Relaxed structures: amorphous SiO2/HfO2 with an oxide layer of 50% Ge and 50% Po

Each slab has the added oxide between SiO2 below and HfO2 above. Learned potentials melted, quenched and relaxed it. DFT then relaxed only its middle, for up to 12 steps.

A slab (Ge4Hf24O112Po4Si24), relaxed in r2SCAN:
168
Lattice="10.5 0 0 0 10.5 0 0 0 29" pbc="T T F"
O 8.124 0.929 5.024
O 9.106 3.44 5.225
O 7.974 6.078 5.168
O 7.489 8.835 5.242
O 5.513 0.102 5.338
O 0.269 1.223 5.296
Si 9.298 1.867 5.663
Si 7.098 10.354 5.686
O 2.879 0.58 5.837
O 4.642 2.486 5.929
Si 8.251 4.642 5.947
Si 7.268 7.373 5.922
O 5.643 7.14 5.962
O 6.774 4.021 6.147
O 1.047 9.253 6.101
Si 1.318 0.357 6.217
Si 4.408 0.924 6.221
O 4.247 4.987 6.184
O 2.831 7.26 6.281
Si 5.257 3.793 6.616
Si 4.265 6.544 6.604
Si 1.547 7.996 7.007
O 7.22 0.104 7.298
O 9.171 1.807 7.283
O 9.016 5.047 7.336
O 0.276 7.023 7.29
O 8.074 7.434 7.355
O 4.71 0.629 7.811
O 1.049 0.831 7.754
Si 9.333 6.546 7.91
O 5.75 8.758 8.115
O 5.366 3.629 8.228
O 4.401 6.579 8.226
Si 10.263 1.562 8.435
O 2.059 8.61 8.415
Si 6.03 10.327 8.352
O 2.837 3.448 8.788
O 0.249 2.995 9.028
Si 5.001 7.759 9.13
Si 4.326 3.495 9.439
O 9.283 6.385 9.576
O 9.643 0.791 9.682
Si 1.562 3.478 9.789
O 6.486 0.097 9.851
O 6.187 7.08 10.023
O 3.987 8.585 10.023
Si 2.269 8.89 10.015
O 4.45 2.113 10.328
O 1.316 4.991 10.275
O 0.551 9.16 10.339
O 2.602 10.498 10.45
O 4.451 4.73 10.5
Si 10.041 10.249 10.842
O 2.121 7.505 10.943
Si 3.167 1.35 11.043
O 1.991 2.504 11.042
Si 9.135 6.051 11.154
O 8.586 9.703 11.309
Si 7.049 10.211 11.307
Si 1.574 6.117 11.408
Si 6.402 7.332 11.583
O 8.721 4.505 11.713
O 7.95 6.89 11.922
O 6.255 8.913 11.929
O 0.032 6.293 12.022
O 6.895 1.111 12.132
Si 4.287 5.17 12.055
O 0.193 0.535 12.157
O 2.73 5.531 12.417
O 5.32 6.408 12.395
O 3.757 1.054 12.571
O 4.682 3.895 12.968
Po 5.418 2.016 13.297
Ge 10.091 1.033 13.669
O 9.921 2.77 13.79
Po 8.93 4.48 13.767
O 8.807 10.463 14.137
O 5.979 10.127 14.232
O 7.172 3.699 14.384
O 0.807 0.758 14.929
Po 4.035 9.674 15.149
O 4.259 1.436 15.33
O 3.796 7.593 15.422
Po 7.426 10.191 15.593
O 7.324 1.655 15.83
Si 7.238 3.259 16.134
O 8.609 4.149 16.328
O 5.584 3.609 16.43
Ge 1.375 1.018 16.518
O 2.569 5.084 16.51
O 5.435 9.532 16.622
O 2.483 10.122 16.691
Ge 4.199 2.391 16.818
O 2.328 2.452 16.849
Ge 3.355 6.596 16.76
O 0.401 0.544 17.975
O 4.642 6.254 17.988
O 2.392 7.374 18.005
O 4.561 1.169 18.09
O 0.228 3.125 18.132
O 7.298 3.117 18.072
O 0.216 5.628 18.195
O 7.467 8.438 18.247
O 7.509 0.422 18.327
O 3.904 3.573 18.319
Hf 1.854 4.335 18.269
O 7.417 5.671 18.317
O 0.178 8.474 18.297
Hf 9.091 4.389 18.439
Hf 5.737 4.534 18.592
Hf 1.968 9.426 18.654
Hf 5.767 9.682 18.672
O 3.901 9.085 18.846
Hf 9.07 9.522 18.803
Hf 0.375 1.849 19.763
Hf 7.358 1.84 19.773
Hf 0.411 6.942 19.751
Hf 7.395 7.019 19.82
Hf 3.832 7.211 19.784
Hf 3.924 1.99 19.862
O 2.081 2.937 19.904
O 9.071 2.94 19.965
O 2.195 5.606 20.032
O 2.118 0.438 20.085
O 5.688 3.037 20.066
O 5.732 8.173 20.081
O 9.266 0.415 20.238
O 9.159 5.623 20.222
O 9.107 8.155 20.22
O 5.653 0.479 20.271
O 5.604 5.673 20.262
O 1.992 8.186 20.291
O 0.395 1.527 21.897
O 3.895 1.534 21.894
O 7.395 1.534 21.896
O 0.399 6.777 21.901
O 3.896 6.786 21.899
O 7.395 6.787 21.901
O 0.398 4.251 22.091
O 3.896 4.26 22.095
O 7.399 4.261 22.089
O 0.396 9.501 22.082
O 3.897 9.508 22.096
O 7.395 9.508 22.094
Hf 2.145 0.121 22.375
Hf 5.645 0.125 22.381
Hf 9.147 0.124 22.377
Hf 2.146 5.373 22.384
Hf 5.647 5.377 22.38
Hf 9.15 5.375 22.383
Hf 0.396 2.784 23.482
Hf 3.895 2.787 23.48
Hf 7.396 2.79 23.478
Hf 0.396 8.039 23.48
Hf 3.895 8.037 23.485
Hf 7.396 8.04 23.485
O 2.145 1.492 23.848
O 9.145 1.494 23.849
O 5.643 1.496 23.851
O 2.144 3.933 23.912
O 5.649 3.937 23.904
O 9.146 3.936 23.909
O 2.149 6.744 23.855
O 5.644 6.746 23.853
O 9.146 6.746 23.854
O 2.141 9.186 23.907
O 5.646 9.188 23.913
O 9.15 9.188 23.905

A slab (Ge4Hf24O112Po4Si24), relaxed in r2SCAN:
168
Lattice="10.5 0 0 0 10.5 0 0 0 29" pbc="T T F"
O 4.651 5.591 5.031
O 7.371 4.934 5.059
O 6.246 7.569 5.246
O 1.428 1.684 5.306
O 9.384 2.866 5.301
O 2.756 3.813 5.267
Si 6.162 5.963 5.548
O 9.777 0.232 5.571
O 4.251 1.66 5.733
Si 3.29 5.213 5.85
Si 10.389 1.69 5.875
O 6.855 2.518 5.911
Si 8.045 3.649 5.887
O 2.093 6.323 5.862
O 6.211 10.37 5.872
Si 2.782 2.344 5.955
O 8.3 8.687 6.019
O 0.492 8.458 6.209
Si 6.706 8.83 6.192
Si 5.757 1.38 6.346
Si 9.676 9.382 6.454
Si 1.117 7.121 6.901
O 6.214 5.723 7.154
O 8.59 4.231 7.327
O 3.717 4.89 7.38
O 10.267 6.33 7.386
O 10.495 1.789 7.506
O 2.528 2.356 7.574
O 6.161 8.542 7.689
O 5.701 1.542 7.959
O 9.468 9.701 8.025
O 0.676 4.146 8.191
Si 9.78 4.975 8.153
Si 5.046 5.304 8.185
O 2.06 7.514 8.172
Si 1.121 2.605 8.348
O 5.574 4.027 9.023
O 4.255 6.333 9.212
Si 5.823 2.451 9.264
Si 6.116 8.535 9.294
Si 3.241 7.615 9.364
O 4.463 8.768 9.536
O 7.404 9.546 9.624
Si 9.035 9.746 9.574
O 9.254 5.165 9.692
O 1.285 2.229 9.889
O 7.28 2.293 9.899
O 6.606 7.18 10.043
O 9.252 0.659 10.349
O 4.782 1.781 10.297
O 10.076 8.717 10.357
O 2.197 7.777 10.634
Si 8.284 1.766 11.024
Si 1.554 3.074 11.248
O 0.785 4.468 11.231
Si 9.673 4.572 11.163
Si 0.983 8.7 11.262
O 1.637 10.199 11.349
O 9.144 3.063 11.426
O 3.109 3.458 11.413
Si 4.239 2.333 11.69
Po 7.558 7.13 11.935
O 6.982 9.105 12.149
O 7.527 1.152 12.354
O 5.435 3.132 12.432
O 9.227 5.511 12.37
O 3.598 1.096 12.533
O 1.19 2.063 12.467
Si 2.019 0.657 12.589
O 5.884 6.173 12.656
O 0.557 8.294 12.769
Si 7.662 10.211 13.097
O 9.213 10.092 13.514
Po 5.428 4.539 13.865
O 7.378 4.237 14.005
O 1.635 10.482 14.004
O 8.177 7.605 14.216
Ge 0.214 9.408 14.201
O 6.742 9.948 14.509
O 1.22 5.407 14.825
Po 9.752 5.383 14.754
O 5.803 2.715 15.198
Si 7.336 8.5 15.233
O 9.426 3.36 15.322
O 0.422 8.157 15.405
O 3.504 1.664 15.466
Ge 7.608 3.157 15.506
O 6.118 7.541 15.722
O 10.361 0.261 15.787
Hf 5.279 0.901 15.999
O 3.447 6.795 16.007
O 4.172 9.657 15.987
O 7.562 1.394 16.112
Po 1.743 2.038 16.265
Hf 1.481 6.872 16.424
Ge 4.606 8.002 16.42
O 8.071 9.152 16.539
Ge 8.861 0.235 16.631
O 7.264 4.44 16.667
O 10.209 5.749 16.79
O 2.645 3.52 17.356
O 1.989 8.4 17.894
O 1.909 0.913 17.986
O 4.878 0.898 17.973
O 4.891 8.541 18.092
O 8.943 0.739 18.267
O 5.027 6.05 18.314
O 1.629 5.891 18.4
Hf 6.819 5.017 18.484
O 8.403 6.376 18.472
Hf 3.318 9.822 18.455
Hf 10.03 4.997 18.646
Hf 3.502 4.681 18.776
O 5.378 3.592 18.854
O 0.247 3.14 19.103
O 8.305 3.786 19.185
Hf 5.042 1.902 19.814
Hf 8.797 1.906 19.796
Hf 1.57 7.444 19.819
O 10.346 8.453 19.797
Hf 1.637 1.899 19.879
Hf 5.159 7.452 19.901
Hf 8.531 7.66 19.992
O 6.815 8.602 19.991
O 3.212 3.187 20.091
O 3.315 8.581 20.086
O 3.384 0.631 20.204
O 6.884 1.234 20.273
O 10.35 5.949 20.357
O 3.359 6.004 20.361
O 6.715 6.012 20.387
O 10.46 0.884 20.451
O 1.605 1.954 22.007
O 5.1 1.952 22.001
O 8.609 1.955 21.999
O 1.606 7.202 22.003
O 5.103 7.203 22.003
O 8.607 7.206 22.001
O 1.604 4.68 22.197
O 5.101 4.682 22.192
O 8.603 4.684 22.194
O 1.606 9.929 22.195
O 5.102 9.931 22.199
O 8.606 9.935 22.195
Hf 3.353 0.55 22.492
Hf 6.854 0.549 22.486
Hf 10.357 0.551 22.488
Hf 3.352 5.801 22.488
Hf 6.852 5.8 22.486
Hf 10.353 5.8 22.487
Hf 1.603 3.216 23.589
Hf 5.102 3.215 23.582
Hf 8.603 3.214 23.581
Hf 1.604 8.465 23.586
Hf 5.103 8.464 23.587
Hf 8.605 8.467 23.583
O 3.355 1.927 23.961
O 6.854 1.925 23.952
O 10.354 1.926 23.958
O 3.353 4.368 24.014
O 6.851 4.365 24.008
O 10.351 4.367 24.012
O 3.353 7.175 23.958
O 6.855 7.176 23.955
O 10.354 7.177 23.955
O 3.352 9.617 24.019
O 6.854 9.616 24.012
O 10.354 9.618 24.013

A slab (Ge4Hf24O112Po4Si24), relaxed in r2SCAN:
168
Lattice="10.5 0 0 0 10.5 0 0 0 30" pbc="T T F"
O 0.847 8.879 5.38
O 0.932 1.259 5.596
O 0.265 6.257 5.707
O 2.784 7.264 5.723
Si 1.23 7.497 6.151
Si 0.783 10.255 6.232
O 1.045 3.868 6.301
O 5.348 8.243 6.333
O 8.918 4.305 6.37
O 4.71 5.647 6.46
Si 10.377 4.962 6.614
Si 4.135 7.156 6.58
Si 1.398 2.364 6.725
O 9.794 10.191 6.828
O 8.168 1.87 6.951
O 2.973 2.084 7.027
O 4.761 0.127 7.117
O 6.418 3.913 7.148
O 2.071 10.156 7.25
Si 7.937 3.423 7.324
O 7.31 9.97 7.333
Si 5.804 9.42 7.401
Si 8.584 0.428 7.575
Si 3.33 0.616 7.656
Si 5.347 4.935 7.776
O 1.03 7.616 7.78
O 0.608 2.029 8.106
O 3.703 7.353 8.138
O 10.328 5.417 8.176
O 4.253 4.157 8.685
O 5.888 6.121 8.798
O 8.192 3.64 8.898
Si 0.256 6.779 8.945
O 5.713 8.797 8.905
O 9.165 0.664 9.097
Si 4.938 7.411 9.195
O 3.46 0.611 9.264
Si 10.458 1.564 9.509
O 9.524 7.502 9.727
O 1.305 6.25 10.096
Si 4.176 3.63 10.227
O 1.078 0.751 10.341
O 2.78 2.836 10.425
O 10.088 2.856 10.397
Si 8.73 3.723 10.406
Si 2.636 1.212 10.532
O 5.379 2.608 10.606
O 4.385 7.447 10.688
O 8.907 5.263 10.869
Si 9.068 6.835 11.162
O 4.239 4.892 11.252
O 7.755 3.065 11.477
Si 1.189 6.01 11.694
O 7.768 7.512 11.821
Si 6.352 2.412 11.911
Si 4.112 6.368 11.861
O 3.152 0.692 11.96
O 10.415 6.989 12.133
O 0.879 4.515 12.208
O 6.62 0.862 12.329
O 2.568 6.57 12.375
O 5.148 6.801 13.021
Po 2.333 9.63 13.133
O 5.759 3.213 13.164
Ge 6.727 7.527 13.253
O 0.558 0.013 13.437
Si 0.44 4.018 13.721
Si 6.942 0.261 13.818
O 10.239 2.571 13.834
O 6.545 9.159 13.784
O 8.504 0.38 14.215
O 10.024 5.182 14.357
O 7.527 6.472 14.396
O 1.852 4.045 14.549
Ge 10.108 0.974 14.589
O 3.419 10.239 14.641
O 6.051 1.048 14.929
Po 4.754 2.718 14.938
O 1.683 8.316 14.862
Po 10.391 7.198 14.97
O 5.328 4.754 15.236
Ge 6.813 5.477 15.691
O 0.009 0.664 16.239
Ge 1.627 4.62 16.203
O 7.861 4.174 16.251
O 9.12 8.138 16.35
O 1.035 6.3 16.403
Hf 2.921 9.127 16.41
O 3.222 4.357 16.757
O 5.153 2.493 16.927
O 0.418 3.711 17.007
O 6.859 6.75 16.99
O 4.455 8.097 16.964
O 2.653 0.369 17.282
Si 8.169 7.621 17.548
Si 7.555 3.739 17.802
O 1.466 8.676 17.812
Hf 0.807 0.294 18.127
O 7.537 2.159 18.24
Po 5.956 0.677 18.329
Hf 4.309 3.882 18.329
O 6.223 4.52 18.252
O 7.364 8.751 18.417
O 9.105 6.69 18.491
Hf 5.391 7.484 18.717
O 8.793 4.202 18.759
O 4.044 5.919 18.846
O 10.218 1.833 19.05
O 2.308 3.051 19.04
Hf 0.393 3.73 18.978
Hf 0.401 7.537 19.136
O 9.947 9.41 19.055
O 4.759 9.36 19.181
O 4.812 2.049 19.302
O 1.197 5.599 19.457
O 2.009 0.36 19.948
O 7.13 0.451 20.024
O 6.801 6.81 20.055
Hf 8.488 2.243 20.371
Hf 8.173 5.504 20.441
Hf 8.475 9.332 20.405
Hf 3.189 2.004 20.54
Hf 2.958 5.936 20.532
O 1.844 7.797 20.507
Hf 3.245 9.311 20.531
O 7.26 3.797 20.788
O 3.882 4.032 20.803
O 9.901 3.848 20.936
O 4.313 7.463 20.906
O 9.528 7.49 20.893
O 4.308 0.429 21.121
O 9.408 0.452 21.076
O 3.174 2.207 22.609
O 8.421 2.205 22.605
O 3.169 5.698 22.611
O 8.419 5.698 22.613
O 3.173 9.197 22.612
O 8.421 9.195 22.611
O 0.447 2.201 22.805
O 5.698 2.2 22.801
O 0.445 5.7 22.814
O 5.696 5.699 22.808
O 0.447 9.198 22.808
O 5.697 9.198 22.805
Hf 4.585 0.45 23.095
Hf 9.835 0.45 23.092
Hf 4.581 3.949 23.093
Hf 9.832 3.949 23.098
Hf 4.582 7.447 23.095
Hf 9.832 7.449 23.101
Hf 1.919 2.2 24.193
Hf 7.169 2.2 24.189
Hf 1.918 5.698 24.197
Hf 7.167 5.698 24.196
Hf 1.918 9.198 24.196
Hf 7.167 9.198 24.194
O 0.772 0.45 24.619
O 3.212 0.451 24.564
O 6.022 0.451 24.619
O 8.461 0.452 24.559
O 0.769 3.948 24.625
O 3.21 3.949 24.567
O 6.019 3.948 24.619
O 8.461 3.948 24.569
O 3.209 7.448 24.566
O 6.019 7.45 24.621
O 8.459 7.449 24.571
O 0.769 7.451 24.628
